Relaxed structures: amorphous Sn33Zn30Al23Ga14 oxide

A learned potential made each cell by melting and quenching, and DFT then relaxed it at 0 K.

A cell of the glass, with its volume free (Al9Ga5O59Sn13Zn12), relaxed in r2SCAN+rVV10:
98
Lattice="10.6892 0 0 0 10.6892 0 0 0 10.6892" pbc="T T T"
O 0.975 8.923 0.057
O 10.131 5.328 0.219
O 2.383 6.172 0.277
Sn 5.058 3.347 0.355
O 9.384 0.398 0.846
O 5.12 5.34 0.829
Al 7.836 10.208 0.893
Zn 1.656 7.704 1.332
O 7.605 6.526 1.427
O 4.702 9.777 1.405
Al 3.814 0.611 1.535
O 3.718 2.492 1.722
Sn 9.033 5.23 1.945
O 6.245 2.902 2.034
O 1.519 3.965 1.956
O 9.066 3.258 2.091
Zn 9.997 1.392 2.334
O 7.384 9.52 2.427
O 2.283 0.562 2.461
Ga 5.994 5.849 2.478
Al 1.973 2.389 2.719
O 5.132 7.391 3.095
O 10.293 6.098 3.172
O 1.863 7.17 3.188
Sn 5.533 9.435 3.23
O 7.452 5.033 3.343
O 4.712 0.694 3.351
O 10.265 9.204 3.357
Sn 4.85 2.763 3.532
Zn 1.339 5.169 3.499
O 0.501 2.066 3.617
O 8.534 1.04 3.693
Sn 7.845 2.944 3.706
O 4.782 4.806 3.693
Al 3.03 0.278 4.102
Ga 3.465 7.468 4.053
Al 10.576 7.628 4.071
O 3.696 9.271 4.144
Sn 8.534 9.756 4.183
O 3.002 2.397 4.256
O 6.274 2.616 4.913
O 8.781 7.644 4.854
O 6.624 9.665 4.962
Zn 10.627 3.122 5.115
O 8.914 3.898 5.097
Zn 8.226 5.706 5.177
O 1.342 4.519 5.359
Al 5.038 5.169 5.442
O 3.766 6.45 5.566
O 2.508 0.202 5.743
O 0.497 7.526 5.746
O 6.51 5.856 6.011
Zn 2.711 3.228 6.138
O 9.305 10.078 6.126
O 4.462 3.897 6.453
Zn 1.011 0.729 6.689
O 10.173 1.985 6.677
Zn 0.78 5.74 6.79
Sn 9.469 8.054 6.795
Zn 5.706 2.466 7.038
Zn 6.604 9.841 6.984
Al 8.946 0.824 7.107
O 3.014 8.606 7.106
O 9.493 6.005 7.244
Al 3.449 6.927 7.218
Ga 3.62 10.369 7.246
O 7.252 1.112 7.38
O 4.126 1.464 7.605
O 1.655 2.447 7.618
O 7.677 8.335 7.646
Zn 6.59 6.709 7.708
O 1.989 6.559 8.148
O 5.137 9.754 8.2
O 4.724 6.406 8.319
O 10.537 8.659 8.429
O 1.989 10.599 8.467
Al 10.681 2.526 8.551
O 9.827 0.681 8.695
O 0.479 4.401 8.711
Sn 1.84 8.531 8.817
O 8.958 3.056 8.989
Sn 9.256 5.015 9.009
Sn 2.828 1.813 9.132
O 7.573 5.977 9.318
Zn 7.41 1.735 9.374
O 6.033 3.057 9.408
O 3.306 3.686 9.944
Sn 10.143 9.947 10.033
O 3.425 8.507 10.056
Ga 5.099 9.806 10.108
O 1.009 2.308 10.151
Sn 4.258 6.692 10.244
O 3.931 0.784 10.45
O 5.828 7.986 10.444
O 6.713 0.224 10.468
Ga 7.525 7.376 10.497
Sn 1.429 4.365 10.627
O 8.574 8.855 10.635

A cell of the glass, with its volume free (Al10Ga6O62Sn13Zn12), relaxed in r2SCAN+rVV10:
103
Lattice="10.7328 0 0 0 10.7328 0 0 0 10.7328" pbc="T T T"
Sn 3.42 9.072 0.084
Sn 3.753 1.326 0.305
O 7.705 8.294 0.293
O 10.098 1.952 0.576
O 0.655 4.782 0.611
O 2.065 7.619 0.605
Zn 4.415 6.161 0.73
Zn 0.467 0.444 0.992
O 5.592 1.852 1.029
Sn 6.442 3.641 1.038
Zn 9.597 3.836 0.956
O 9.685 7.086 1.03
Zn 2.271 3.72 1.124
O 7.322 5.547 1.113
Zn 6.442 0.145 1.252
Ga 0.697 6.588 1.402
O 4.274 10.326 1.481
O 2.98 5.349 1.776
Al 8.657 8.632 1.793
O 10.131 9.554 1.895
O 2.968 2.114 1.96
O 8.205 3.325 2.219
O 5.266 7.442 2.205
O 7.629 10.165 2.547
O 1.616 10.626 2.485
O 5.468 4.501 2.663
Sn 6.702 6.172 2.906
Ga 3.196 0.512 3.093
O 8.108 7.57 3.158
O 0.354 6.352 3.289
Al 0.268 10.017 3.309
Ga 3.831 5.401 3.406
O 3.166 7.146 3.793
Al 4.676 8.09 3.798
O 10.1 0.693 3.915
Ga 8.217 0.378 3.994
Al 8.346 3.406 3.964
O 3.8 9.629 3.961
Zn 9.37 6.535 4.193
Ga 1.496 7.301 4.346
O 4.489 1.237 4.355
O 7.774 5.069 4.407
O 1.947 1.784 4.529
O 5.35 6.293 4.518
O 7.591 1.977 4.649
O 0.783 8.991 4.6
Al 0.241 1.943 4.785
O 9.959 3.385 4.758
O 2.859 4.584 4.756
O 5.973 8.954 4.883
Sn 3.534 2.782 5.222
Al 4.897 10.391 5.184
O 8.494 10.148 5.61
O 5.356 3.433 5.705
O 9.085 7.434 5.89
Sn 6.206 5.181 6.032
Zn 2.019 9.416 6.045
O 1.575 7.064 6.22
Sn 7.315 8.666 6.39
O 5.933 0.348 6.544
O 0.164 1.488 6.51
Zn 1.94 5.145 6.527
O 3.725 9.927 6.478
Zn 6.758 2.129 6.592
Zn 9.529 3.672 6.737
O 6.568 6.916 6.865
O 2.542 3.251 7.032
O 7.619 4.041 7.046
O 10.648 5.236 7.162
Sn 10.524 7.408 7.222
Sn 9.635 10.726 7.205
O 0.511 9.409 7.319
O 8.416 1.506 7.784
Al 1.312 2.154 7.762
O 4.927 5.434 7.799
Sn 4.438 0.336 7.936
O 8.664 9.044 8.009
O 2.317 0.769 8.08
O 4.978 2.274 8.218
O 6.08 8.854 8.271
O 0.051 3.042 8.639
Al 5.71 7.025 8.563
Sn 4.013 3.933 8.826
O 2.326 5.225 8.772
Zn 7.548 4.561 8.915
O 2.549 8.911 8.932
Al 1.376 10.237 8.938
O 10.452 0.255 9.111
O 0.262 7.032 9.1
Sn 0.306 4.953 9.252
O 7.184 6.422 9.32
Zn 2.347 7.068 9.303
Ga 7.453 9.259 9.482
Sn 8.906 1.581 9.766
O 4.618 10.618 9.821
O 9.201 5.044 10.01
O 4.474 7.404 9.952
O 2.812 2.826 10.051
O 7.569 3.051 10.146
O 7.604 0.153 10.304
O 5.069 4.501 10.48
O 2.027 10.721 10.608
Al 8.315 6.538 10.718

A cell of the glass, with its volume free (Al8Ga6O59Sn13Zn12), relaxed in r2SCAN+rVV10:
98
Lattice="10.5175 0 0 0 10.5175 0 0 0 10.5175" pbc="T T T"
Ga 2.711 6.479 0.081
Zn 8.793 6.252 0.437
Sn 5.721 7.295 0.368
Sn 8.232 9.789 0.711
Zn 1.155 9.155 0.855
O 5.806 2.457 1.03
Zn 6.551 4.144 0.972
O 0.534 3.168 1.137
O 3.116 3.185 1.116
O 3.777 7.789 1.117
Zn 9.166 2.803 1.262
O 6.925 5.937 1.523
O 6.632 8.72 1.454
O 4.365 0.055 1.58
O 2.223 5.742 1.738
O 0.782 0.532 1.865
O 8.368 0.993 1.972
Al 1.782 4.048 1.997
O 9.587 6.177 2.192
Sn 4.41 1.964 2.307
O 1.345 8.23 2.449
O 9.3 9.142 2.369
O 7.916 3.586 2.547
Ga 2.96 7.309 2.781
Zn 5.39 9.429 2.923
Ga 9.92 0.271 3.137
Ga 10.208 7.695 3.191
Sn 8.064 5.571 3.324
Al 7.61 1.947 3.446
Zn 2.077 10.141 3.367
O 5.899 1.072 3.523
O 2.972 1.332 3.558
O 1.55 3.937 3.758
O 3.496 8.918 3.777
O 4.462 3.441 3.941
O 9.308 1.725 4.197
O 3.768 6.323 4.208
O 5.839 8.212 4.444
O 8.676 7.348 4.51
O 0.488 10.077 4.532
O 0.631 6.874 4.575
Zn 10.432 3.249 4.684
O 6.732 5.275 4.711
O 9.176 4.68 4.922
Sn 2.78 2.71 4.984
Zn 1.99 5.662 4.952
O 7.528 0.009 5.188
O 7.2 2.59 5.161
Sn 4.899 4.944 5.324
Zn 7.443 8.6 5.39
Sn 5.711 1.032 5.6
Sn 4.161 8.149 5.577
O 1.07 2.077 5.778
Sn 9.869 6.444 6.042
Al 0.799 0.31 6.128
Al 7.706 4.285 6.079
O 3.077 4.411 6.072
O 4.027 1.85 6.346
Sn 8.5 1.342 6.393
O 2.532 7.585 6.474
O 4.944 9.822 6.511
O 6.073 4.055 6.818
O 0.748 5.367 6.959
O 8.174 5.854 7.043
O 4.786 6.267 7.017
O 9.891 0.254 7.136
O 2.132 10.37 7.104
O 8.751 3.203 7.227
O 6.705 1.142 7.444
O 7.268 8.533 7.399
Zn 2.734 5.965 7.458
O 9.818 7.709 7.707
Ga 3.113 1.1 7.904
Al 8.077 7.222 8.249
Sn 6.076 9.849 8.268
Sn 5.618 4.999 8.527
Zn 0.475 5.561 8.85
O 4.539 0.631 9.033
O 4.512 3.367 8.955
Al 8.755 3.506 8.981
O 2.047 2.222 9.122
Al 10.345 8.492 9.19
O 2.305 5.081 9.339
O 6.815 6.487 9.288
O 7.071 3.718 9.529
O 4.966 8.656 9.524
Zn 5.987 1.986 9.598
O 9.41 5.008 9.636
O 7.102 0.136 9.841
Al 3.052 3.513 9.846
O 9.455 2.165 9.895
O 1.144 7.483 9.901
O 8.74 7.968 9.966
O 4.565 5.761 10.24
O 10.132 10.013 10.161
O 2.162 10.281 10.193
Ga 3.946 9.969 10.444
Sn 0.753 1.343 10.467

A cell of the glass, with its volume free (Al9Ga5O59Sn13Zn12), relaxed in r2SCAN+rVV10:
98
Lattice="10.7782 0 0 0 10.7782 0 0 0 10.7782" pbc="T T T"
O 6.525 4.543 0.092
O 9.483 1.912 0.178
O 3.772 10.704 0.343
O 8.394 9.386 0.392
Zn 9.503 7.827 0.527
O 1.358 1.346 0.654
O 9.301 4.604 0.684
Sn 3.396 1.804 1.037
O 7.852 6.971 1.377
Zn 0.264 4.164 1.528
O 2.757 8.01 1.471
O 6.108 10.024 1.534
Sn 4.228 9.282 1.732
O 10.078 0.228 1.916
O 7.477 2.717 1.961
Ga 7.2 8.608 2.013
Zn 8.382 5.264 2.248
O 5.011 1.807 2.261
O 10.628 7.997 2.272
Al 0.812 1.398 2.383
O 5.45 7.808 2.521
O 2.324 2.489 2.647
O 1.384 5.285 2.638
Zn 8.766 1.564 2.691
O 4.424 4.342 2.679
O 10.433 2.708 2.794
Al 5.984 3.317 2.782
O 6.808 4.928 3.275
Sn 5.121 6.116 3.44
Sn 10.123 9.66 3.357
O 3.652 10.305 3.357
O 1.024 0.087 3.609
Ga 2.734 4.243 3.602
O 8.177 8.894 3.572
Sn 0.334 6.633 3.708
O 9.534 5.367 3.869
Sn 4.987 0.871 4.086
O 8.98 0.447 4.393
O 6.094 2.531 4.443
Zn 10.444 3.568 4.465
O 3.441 5.935 4.519
O 10.752 8.397 4.82
Al 7.758 9.983 4.949
O 1.621 3.631 4.981
O 6.126 10.391 4.992
Zn 7.777 5.595 5.075
Sn 2.257 10.549 5.106
O 5.93 6.468 5.241
O 3.503 1.27 5.402
O 0.943 6.228 5.612
O 2.894 8.871 5.81
Al 5.931 3.185 6.095
O 4.461 4.064 6.126
Al 4.519 5.797 6.17
O 0.748 0.158 6.427
Zn 9.653 0.588 6.425
O 10.193 3.386 6.384
O 7.434 4.075 6.379
O 8.765 6.651 6.435
O 8.65 9.569 6.421
Ga 1.898 7.561 6.527
Ga 9.793 8.137 6.467
Sn 1.169 4.469 6.721
O 3.162 6.409 7.228
O 8.2 1.506 7.315
O 5.544 1.963 7.3
Zn 3.567 2.13 7.263
Al 8.678 3.207 7.257
O 0.541 8.397 7.563
Zn 7.411 6.452 7.703
O 5.584 6.09 7.764
O 2.353 3.509 8.012
O 2.905 0.438 8.219
Al 6.696 1.03 8.203
O 0.45 5.604 8.156
Sn 1.191 10.244 8.337
O 6.072 10.225 8.725
O 8.827 3.763 8.918
O 10.727 0.887 8.961
Sn 4.245 6.859 8.973
O 3.085 8.507 9.177
Zn 4.23 10.262 9.192
O 8.357 6.559 9.426
Sn 9.971 5.288 9.605
Al 2.45 4.157 9.677
O 6.907 1.558 9.896
O 2.803 5.888 10.005
Al 0.273 2.063 10.219
O 0.652 9.383 10.151
O 0.783 3.787 10.301
O 3.599 3.117 10.43
O 5.523 7.444 10.367
Zn 6.815 10.422 10.534
Ga 6.921 6.292 10.645
Sn 1.77 7.747 10.587
Sn 7.867 3.073 10.747
O 0.137 6.651 10.762
Zn 9.844 10.628 10.756

A cell of the glass, with its volume free (Al9Ga5O58Sn13Zn11), relaxed in r2SCAN+rVV10:
96
Lattice="10.5723 0 0 0 10.5723 0 0 0 10.5723" pbc="T T T"
O 1.987 9.753 0.002
O 9.289 8.308 0.112
Ga 2.266 6.619 0.154
O 9.354 2.557 0.295
O 5.706 0.49 0.549
Sn 0.483 3.708 0.498
O 2.428 4.785 0.458
Ga 1.753 1.02 0.567
O 5.94 8.411 0.563
Sn 4.091 9.606 0.56
Sn 9.386 6.429 0.701
Sn 7.733 3.874 0.813
O 3.501 7.65 0.942
O 4.632 3.565 1.212
O 0.752 7.01 1.153
Zn 0.484 9.017 1.241
O 3.401 0.839 1.333
O 0.203 0.339 1.465
Sn 5.328 6.696 1.497
Sn 8.837 0.992 1.683
O 9.574 4.609 1.659
O 1.558 2.731 1.936
Sn 5.146 1.826 2.047
O 6.894 5.381 1.979
O 7.248 2.317 2.054
Sn 3.061 4.179 2.447
O 9.3 6.982 2.731
O 4.314 9.328 2.671
O 8.057 10.05 2.809
O 4.148 5.826 2.868
Ga 0.651 6.948 3.123
O 6.353 7.59 3.125
O 1.401 8.662 3.051
O 1.462 5.187 3.185
Zn 1.072 1.294 3.287
Sn 6.206 9.534 3.414
O 9.758 1.479 3.485
O 3.858 2.712 3.563
Sn 7.705 6.168 3.741
O 5.581 0.85 3.793
Al 2.86 9.323 3.752
O 2.483 0.422 4.225
O 7.962 4.303 4.464
Zn 8.945 10.413 4.599
Zn 9.149 2.851 4.717
Zn 4.204 6.518 4.769
Al 3.657 1.605 5.01
O 0.545 6.728 4.997
Ga 1.302 5.026 5.065
O 3.527 8.378 5.103
O 6.034 5.95 5.179
O 0.247 3.562 5.418
O 8.36 7.176 5.355
O 6.747 9.55 5.384
O 8.24 1.356 5.644
O 3.035 5.237 5.592
Ga 6.561 4.259 5.686
O 5.474 2.772 5.803
O 10.055 9.314 5.782
Al 9.931 7.521 5.988
Sn 6.382 0.937 6.057
O 4.43 0.356 6.2
O 2.612 2.38 6.182
Zn 6.806 7.724 6.311
Al 1.045 2.793 6.808
Zn 3.497 4.001 6.941
Sn 3.77 9.199 6.965
Al 0.241 10.272 7.038
O 5.095 7.698 7.231
O 0.086 1.423 7.349
O 1.86 9.598 7.292
O 7.293 4.289 7.424
O 10.08 6.542 7.464
O 1.448 4.265 7.705
O 6.498 1.451 8.007
Zn 8.345 5.725 8.214
Al 6.266 3.179 8.337
Al 0.776 5.721 8.344
O 7.686 7.555 8.334
O 4.611 3.699 8.388
O 10.055 9.679 8.533
O 6.858 9.705 8.939
O 1.883 6.974 8.956
Zn 1.315 8.836 9.028
Sn 5.809 7.89 9.145
O 4.17 9.227 9.067
Zn 9.98 1.297 9.267
Al 8.52 9.127 9.317
Al 6.765 0.785 9.686
O 1.159 2.17 9.844
O 10.546 5.217 9.829
O 6.768 2.779 9.985
Zn 4.209 4.349 10.065
O 5.161 6.103 10.083
O 7.967 5.488 10.156
O 8.457 0.334 10.286

A cell of the glass, with its volume free (Al10Ga6O62Sn13Zn12), relaxed in r2SCAN+rVV10:
103
Lattice="10.6702 0 0 0 10.6702 0 0 0 10.6702" pbc="T T T"
Sn 6.705 8.985 0.13
O 5.367 10.474 0.144
Zn 2.896 4.612 0.186
O 7.696 1.894 0.321
O 2.214 9.377 0.325
O 4.48 3.477 0.416
O 10.446 7.821 0.382
Zn 8.254 3.742 0.55
O 5.322 7.479 0.617
Ga 0.392 1.454 0.688
O 10.268 3.044 0.848
Zn 3.54 0.082 1.023
O 9.277 5.409 1.117
O 6.57 4.91 1.324
O 9.869 0.154 1.424
Sn 1.571 7.756 1.357
Ga 7.98 0.98 1.916
O 2.051 4.333 1.908
O 7.431 9.786 1.907
Ga 5.414 3.405 1.996
O 1.594 1.113 2.124
Sn 0.08 4.555 2.087
Al 4.678 7.778 2.243
O 3.191 6.875 2.347
O 4.258 9.462 2.414
O 4.308 1.551 2.54
O 6.904 2.467 2.729
O 0.644 6.424 2.707
Zn 7.344 5.868 2.837
O 1.055 8.986 3.048
Sn 0.023 0.102 3.321
O 4.455 4.594 3.265
Al 2.753 5.322 3.286
O 6.049 7.416 3.287
O 9.05 1.386 3.432
Al 4.756 0.035 3.505
Sn 2.672 1.998 3.683
O 8.628 7.031 3.735
Sn 7.546 8.752 3.697
O 10.006 3.928 3.804
O 9.346 9.612 4.287
O 6.188 10.182 4.336
Sn 8.185 2.938 4.386
O 2.114 3.755 4.363
O 7.049 4.591 4.441
Sn 0.648 7.542 4.446
O 3.333 0.297 4.591
O 0.86 1.414 4.692
O 2.188 6.265 4.73
Al 5.308 4.381 4.796
O 4.897 2.705 5.099
Ga 0.489 3.248 5.31
Zn 8.4 6.661 5.644
O 7.458 1.555 5.748
Zn 8.436 10.589 5.746
O 3.906 8.347 5.809
O 7.47 8.574 5.942
O 1.118 8.998 5.909
O 10.252 7.097 6.046
Zn 5.635 8.993 5.952
O 9.392 3.398 6.079
O 5.008 5.469 6.153
Zn 3.375 6.523 6.191
Sn 2.814 9.95 6.279
Sn 5.717 1.925 6.719
O 4.705 0.07 6.857
O 1.282 3.293 7.027
O 7.747 5.753 7.124
O 9.545 10.034 7.224
Al 10.518 8.462 7.256
O 1.786 0.561 7.544
Al 6.1 5.313 7.518
O 6.611 3.571 7.62
O 2.285 6.094 7.755
Zn 10.473 0.947 7.876
O 4.21 2.691 7.855
Sn 8.685 4.029 7.87
Zn 7.883 8.859 7.98
Al 1.33 4.653 8.169
Ga 2.529 2.179 8.316
O 9.316 7.695 8.421
O 6.403 1.063 8.492
O 3.318 9.088 8.475
O 9.066 2.115 8.551
O 10.353 5.07 8.628
O 0.96 8.717 8.643
O 6.126 8.808 8.751
Sn 4.872 10.407 8.886
Ga 2.368 7.481 8.958
O 5.407 5.557 9.125
Zn 5.111 3.521 9.326
Al 1.927 10.131 9.325
Al 7.88 1.141 9.435
O 2.041 3.616 9.419
O 3.198 0.792 9.64
O 7.969 4.844 9.619
O 0.481 0.496 9.783
O 8.227 10.107 9.825
Sn 9.399 6.416 9.966
O 2.203 6.487 10.495
Zn 9.975 9.561 10.479
Al 6.289 6.046 10.601
O 7.659 7.233 10.614
